Relaxed point defects in Sc2Y3Ge3 (P63/mcm)

Each is one defect in a periodic cell, named by the atoms that it adds and removes. Nearby atoms may have rearranged, and its site needn't be the most stable one. Unless it was free, the lattice is the bulk crystal's, which may come from another functional.

One interstitial N atom (Ge18NSc12Y18), relaxed in r2SCAN with the lattice free:
49
Lattice="8.3131 0 6.1186 -4.1566 7.1994 6.1186 -4.1566 -7.1994 6.1186" pbc="T T T"
Y -0.967 -1.679 1.439
Ge -1.647 -2.858 4.598
Y 1.031 -1.75 4.577
Y -2.026 0.016 4.577
Ge 3.33 0.016 4.598
Y 1.031 1.781 4.577
Ge -1.647 2.889 4.598
Y -3.166 -5.489 4.681
N -4.145 -7.184 6.119
Sc 0.024 -4.777 6.119
Sc -4.145 -2.37 6.119
Sc 4.156 -2.391 6.119
Sc -4.145 2.401 6.119
Y -2.188 -7.184 7.558
Y -5.123 -5.489 7.558
Ge -2.478 -4.298 7.653
Ge 1.666 -2.849 7.661
Y -1.008 -1.751 7.654
Ge -3.296 0.016 7.661
Y 2.052 0.016 7.654
Ge 4.992 0.016 7.653
Y -1.008 1.783 7.654
Ge 1.666 2.88 7.661
Ge -2.478 4.329 7.653
Sc 0.012 -4.819 9.179
Sc -4.175 -2.402 9.179
Sc 4.199 -2.402 9.179
Sc -4.175 2.433 9.179
Sc 4.199 2.433 9.179
Sc 0.012 4.85 9.179
Ge 2.502 -4.298 10.705
Ge -1.642 -2.849 10.696
Y 1.032 -1.751 10.704
Ge -4.969 0.016 10.705
Y -2.028 0.016 10.704
Ge 3.319 0.016 10.696
Y 1.032 1.783 10.704
Ge -1.642 2.88 10.696
Ge 2.502 4.329 10.705
Y 2.211 -7.184 10.799
Y -7.323 -1.679 10.799
Sc 0 -4.777 12.238
Sc -4.132 -2.391 12.238
Ge 1.671 -2.858 13.759
Y -1.007 -1.75 13.78
Ge -3.306 0.016 13.759
Y 2.05 0.016 13.78
Y -1.007 1.781 13.78
Ge 1.671 2.889 13.759
